Relaxed point defects in BiS2 (C2/m)

Each is one defect in a periodic cell, named by the atoms that it adds and removes. Nearby atoms may have rearranged, and its site needn't be the most stable one. Unless it was free, the lattice is the bulk crystal's, which may come from another functional.

V in place of one Bi atom (Bi15S32V, atomic moments summing to 1.8 μB), loosely relaxed in r2SCAN+rVV10:
48
Lattice="-7.9176 -6.0319 -0.0345 0.9418 -6.0319 9.0553 -6.9757 4.0213 9.0208" pbc="T T T"
S -6.939 -4.041 3.136
Bi -8.883 -6.035 3.389
S -4.426 -6.025 4.234
S -4.435 -2.071 4.172
S -10.414 -4.043 4.757
S -2.511 -1.957 4.853
Bi -5.932 -0.018 5.481
Bi -5.935 -7.996 5.56
Bi -5.957 -4.043 5.568
S -7.927 -6.029 5.854
S 0.029 -4.035 5.944
S -7.901 -1.982 5.861
S -11.333 -1.991 7.441
S -3.39 -8.074 7.565
S -3.358 -4.009 7.615
S -3.382 -0.02 7.591
Bi -9.497 -3.983 8.031
Bi -9.508 -0.096 8.04
Bi -9.45 -8.021 8.087
Bi -1.522 -6.063 8.115
S -6.009 -10.406 8.644
S -6.09 -6.013 8.562
S -6.074 -1.99 8.58
S -5.967 2.201 8.7
S -7.881 -10.155 9.545
S -7.941 -5.966 9.502
S -7.93 -2.024 9.503
V -12.384 -2.01 9.565
S -7.862 2.083 9.554
Bi -4.509 -8.131 9.929
Bi -4.519 -4.021 9.969
Bi -4.512 0.068 9.98
S -10.806 -3.753 10.319
S -10.812 -0.267 10.331
S -10.58 -8.021 10.462
S -2.718 -6.139 10.477
S -6.04 -6.008 12.152
S -13.93 -4.03 12.17
S -6.04 -1.982 12.161
Bi -7.962 -8.062 12.493
Bi -7.97 -3.984 12.548
Bi -7.971 0.035 12.573
S -11.392 -5.959 13.178
S -3.486 -4.014 13.189
S -9.461 -6.036 13.836
S -9.481 -2.003 13.945
Bi -4.966 -1.988 14.557
S -6.917 -4.011 14.946

V in place of one Bi atom (Bi15S32V, charge +2), loosely relaxed in r2SCAN+rVV10:
48
Lattice="-7.9176 -6.0319 -0.0345 0.9418 -6.0319 9.0553 -6.9757 4.0213 9.0208" pbc="T T T"
S -7.293 -4.299 3.215
S -7.344 -7.604 3.401
S -4.322 -1.842 4.146
S -4.466 -6.078 4.186
V -8.636 -5.918 4.173
S -2.294 -1.793 4.436
S -10.387 -4.398 4.708
Bi -5.758 -3.916 5.479
Bi -5.992 0.027 5.601
Bi -5.837 -8.117 5.755
S 0.061 -4.069 5.785
S -7.904 -2.055 5.909
S -7.809 -5.802 6.128
S -3.457 -8.035 7.546
S -3.435 -3.997 7.459
S -11.311 -2.036 7.528
S -3.38 0.036 7.562
Bi -1.501 -6.009 8.038
Bi -9.451 -8.04 8.088
Bi -9.47 0.014 8.071
Bi -9.486 -3.979 8.155
S -6.075 -10.02 8.491
S -6.078 -2.049 8.497
S -6.102 1.972 8.512
S -6.112 -6.17 8.631
S -7.929 -10.063 9.397
S -7.942 2.053 9.448
S -7.893 -1.925 9.486
S -7.952 -6.09 9.569
Bi -4.512 -4.062 9.878
Bi -12.464 -2.012 9.873
Bi -4.547 -0.046 9.884
Bi -4.471 -7.988 9.991
S -10.634 -8.087 10.406
S -2.629 -6.017 10.394
S -10.585 -0.056 10.448
S -10.646 -4.026 10.492
S -5.957 -2.085 12.104
S -6.093 -6.164 12.205
Bi -7.975 -4.026 12.423
Bi -7.956 -0.024 12.355
Bi -8.002 -8.043 12.597
S -3.458 -4.197 13.17
S -11.477 -5.926 13.275
S -9.476 -1.94 13.749
S -9.517 -5.938 13.854
Bi -5.05 -2.061 14.558
S -6.982 -4.027 14.865

V in place of one Bi atom (Bi15S32V, charge -2, atomic moments summing to 1.8 μB), loosely relaxed in r2SCAN+rVV10:
48
Lattice="-7.9176 -6.0319 -0.0345 0.9418 -6.0319 9.0553 -6.9757 4.0213 9.0208" pbc="T T T"
S -7.271 -4.356 3.188
V -8.843 -6.163 3.933
S -4.831 -2.082 3.986
S -4.433 -5.969 4.187
S -10.34 -4.261 4.694
S -2.136 -1.841 4.808
Bi -5.96 -0.138 5.379
Bi -5.976 -3.946 5.462
Bi -5.922 -7.96 5.579
S -8.02 -2.018 5.844
S 0.111 -4.051 5.868
S -7.854 -6.011 6.06
S -3.38 -7.996 7.636
S -3.38 -4.029 7.588
S -11.308 -2.006 7.565
S -3.397 0.039 7.561
Bi -9.433 -7.996 7.903
Bi -9.487 0.032 8.02
Bi -1.528 -6.023 8.096
Bi -9.428 -4.007 8.066
S -6.054 -2.092 8.528
S -6.051 -10.064 8.575
S -6.023 -6.053 8.646
S -6.06 2.025 8.556
S -7.922 -9.94 9.445
S -7.908 -6.028 9.495
S -7.896 -1.982 9.474
S -7.903 2.013 9.497
Bi -4.484 -0.038 9.95
Bi -4.459 -4.023 10.013
Bi -12.476 -2.015 9.956
Bi -4.456 -8.011 10.142
S -10.546 -8.018 10.376
S -10.606 -4.056 10.443
S -10.556 -0.007 10.439
S -2.58 -6.052 10.511
S -6.197 -5.975 12.134
S -5.999 -2.077 12.136
S -14.021 -3.759 12.215
Bi -8.053 -8.197 12.471
Bi -8.024 -3.953 12.524
Bi -7.995 0.218 12.515
S -11.487 -5.998 13.179
S -3.458 -4.137 13.187
S -9.537 -6.062 13.784
S -9.482 -1.859 13.868
Bi -4.991 -2.068 14.534
S -6.996 -3.992 14.924

V in place of one Bi atom (Bi15S32V, charge -4, atomic moments summing to 1.8 μB), loosely relaxed in r2SCAN+rVV10:
48
Lattice="-7.9176 -6.0319 -0.0345 0.9418 -6.0319 9.0553 -6.9757 4.0213 9.0208" pbc="T T T"
S -6.969 -4.065 3.11
Bi -8.973 -6.093 3.28
S -4.447 -6.103 4.222
S -4.454 -2.074 4.22
S -10.395 -4.094 4.692
S -2.52 -1.967 4.864
Bi -6.001 -4.079 5.547
Bi -5.968 0 5.511
Bi -5.935 -8.091 5.6
S -7.934 -6.078 5.794
S -7.847 -2.01 5.777
S -0.024 -4.038 5.96
S -10.864 -2.048 7.123
S -3.316 -0.046 7.499
S -3.248 -7.944 7.593
S -3.372 -4.08 7.694
Bi -9.363 -4.1 7.966
S -5.604 -10.343 8.125
Bi -9.465 -8.215 8.344
Bi -9.349 0.119 8.259
S -5.707 2.398 8.332
S -6.06 -1.982 8.527
Bi -1.422 -6.066 8.607
S -6.111 -5.953 8.603
V -12.138 -2.035 8.994
S -7.893 -2.049 9.478
S -7.931 -6.052 9.594
Bi -4.69 -8.386 9.727
Bi -4.615 0.344 9.747
S -8.28 -9.971 10.02
S -8.369 1.873 10.027
Bi -4.518 -4.001 10.067
S -10.695 -3.784 10.217
S -10.929 -0.363 10.326
S -10.77 -7.793 10.533
S -2.976 -6.145 10.657
S -6.059 -5.962 12.184
S -13.931 -4.068 12.182
S -6.028 -1.948 12.254
Bi -8.009 -8.132 12.351
Bi -7.969 0.036 12.525
Bi -7.962 -3.93 12.587
S -11.415 -5.967 13.186
S -3.5 -3.964 13.243
S -9.464 -5.993 13.778
S -9.509 -1.974 13.955
Bi -4.939 -1.923 14.781
S -6.948 -3.98 15.002

V in place of one Bi atom (Bi15S32V, charge -3, atomic moments summing to 2.5 μB), loosely relaxed in r2SCAN+rVV10:
48
Lattice="-7.9176 -6.0319 -0.0345 0.9418 -6.0319 9.0553 -6.9757 4.0213 9.0208" pbc="T T T"
S -7.301 -4.331 3.158
V -8.851 -6.132 3.911
S -4.917 -2.06 3.889
S -4.442 -5.984 4.201
S -10.359 -4.256 4.662
S -2.182 -1.895 4.977
Bi -5.986 -0.16 5.346
Bi -5.994 -3.921 5.41
Bi -5.908 -7.944 5.603
S -8.057 -2.032 5.817
S 0.142 -4.1 5.922
S -7.839 -5.989 6.053
S -3.38 -7.996 7.623
S -3.382 -4.034 7.602
S -11.32 -2.001 7.571
S -3.41 0.035 7.565
Bi -9.453 -7.997 7.706
Bi -9.409 -4.023 8.048
Bi -9.509 0.031 8.023
Bi -1.524 -6.021 8.109
S -6.06 -2.074 8.533
S -6.06 -10.078 8.588
S -6.02 -6.016 8.647
S -6.063 2.029 8.564
S -7.939 -9.934 9.433
S -7.909 -5.993 9.482
S -7.909 -2.001 9.468
S -7.906 2.008 9.507
Bi -4.439 -3.992 10.045
Bi -12.491 -2.015 9.96
Bi -4.458 -0.066 9.995
Bi -4.503 -8.008 10.132
S -10.547 -8.016 10.384
S -10.6 -4.052 10.433
S -10.579 0.003 10.442
S -2.592 -6.065 10.517
S -6.234 -5.95 12.119
S -6.019 -2.07 12.137
S -14.016 -3.776 12.246
Bi -8.104 -8.209 12.425
Bi -8.038 -3.939 12.515
Bi -8.027 0.278 12.639
S -11.497 -5.98 13.191
S -3.483 -4.167 13.178
S -9.544 -6.065 13.777
S -9.498 -1.878 13.903
Bi -4.992 -2.102 14.526
S -7.004 -3.992 14.921

V in place of one Bi atom (Bi15S32V, charge -1, atomic moments summing to 2.5 μB), loosely relaxed in r2SCAN+rVV10:
48
Lattice="-7.9176 -6.0319 -0.0345 0.9418 -6.0319 9.0553 -6.9757 4.0213 9.0208" pbc="T T T"
S -7.186 -7.801 3.179
S -7.184 -4.23 3.188
V -8.966 -6.036 3.785
S -4.475 -6.027 4.144
S -4.457 -1.993 4.13
S -10.372 -4.168 4.723
S -2.475 -1.888 4.703
Bi -6.016 -7.983 5.529
Bi -6.017 -4.059 5.531
Bi -5.946 -0.005 5.488
S -0.001 -4.012 5.873
S -7.926 -2.014 5.85
S -7.939 -6.013 5.97
S -3.359 -7.991 7.623
S -3.347 -4.037 7.613
S -11.311 -2.023 7.55
S -3.379 0.017 7.577
Bi -9.425 -8.029 8.028
Bi -9.459 0.009 8.024
Bi -1.492 -6.02 8.129
Bi -9.449 -4.023 8.054
S -6.04 -2.104 8.545
S -6.053 1.997 8.531
S -6.022 -10.027 8.564
S -6.012 -6.066 8.622
S -7.877 -9.975 9.478
S -7.882 -6.019 9.507
S -7.889 -1.982 9.474
S -7.895 1.973 9.471
Bi -12.448 -2.024 9.941
Bi -4.499 -0.027 9.948
Bi -4.415 -8.007 10.03
Bi -4.439 -4.044 10.018
S -10.561 -8.025 10.429
S -10.6 -4.052 10.443
S -10.55 -0.042 10.427
S -2.522 -6.034 10.536
S -6.067 -6.055 12.168
S -6.049 -2.02 12.155
Bi -8.022 -8.147 12.494
Bi -8.019 -4.02 12.492
Bi -8.017 0.098 12.47
S -11.481 -6.005 13.174
S -3.495 -4.04 13.226
S -9.538 -6.025 13.817
S -9.515 -1.976 13.82
Bi -5.001 -1.999 14.551
S -6.973 -4.026 14.895

V in place of one Bi atom (Bi15S32V, charge +1, atomic moments summing to 0.9 μB), loosely relaxed in r2SCAN+rVV10:
48
Lattice="-7.9176 -6.0319 -0.0345 0.9418 -6.0319 9.0553 -6.9757 4.0213 9.0208" pbc="T T T"
S -7.293 -7.66 3.267
S -7.286 -4.334 3.259
S -4.459 -6.013 4.133
V -8.767 -6.01 4.226
S -4.392 -1.873 4.186
S -10.326 -4.236 4.515
S -2.36 -1.822 4.486
Bi -5.901 -8.081 5.511
Bi -5.89 -3.938 5.503
Bi -5.978 0.042 5.619
S 0.037 -4.041 5.829
S -7.921 -2.024 5.847
S -7.845 -5.958 6.177
S -3.401 -4.01 7.545
S -11.319 -2.045 7.536
S -3.432 -8.018 7.558
S -3.352 0.027 7.55
Bi -9.478 0.012 8.038
Bi -9.435 -8.085 8.111
Bi -1.524 -6.032 8.084
Bi -9.467 -3.979 8.142
S -6.076 -10.071 8.527
S -6.064 -2.102 8.511
S -6.094 2.001 8.519
S -6.073 -6.078 8.665
S -7.915 -10.051 9.468
S -7.887 -1.926 9.476
S -7.939 2.002 9.451
S -7.92 -6.053 9.592
Bi -12.469 -2.003 9.916
Bi -4.529 -0.046 9.865
Bi -4.482 -8.011 9.964
Bi -4.485 -4.077 9.976
S -10.598 -8.046 10.44
S -10.574 -0.033 10.429
S -2.63 -6.061 10.45
S -10.632 -4.05 10.472
S -5.993 -2.031 12.128
S -6.024 -6.064 12.216
Bi -7.986 -4.029 12.431
Bi -7.944 -0.016 12.389
Bi -7.957 -8.045 12.466
S -11.464 -5.994 13.18
S -3.484 -4.159 13.223
S -9.517 -5.986 13.81
S -9.489 -1.96 13.775
Bi -5.051 -2.031 14.581
S -6.996 -4.002 14.876
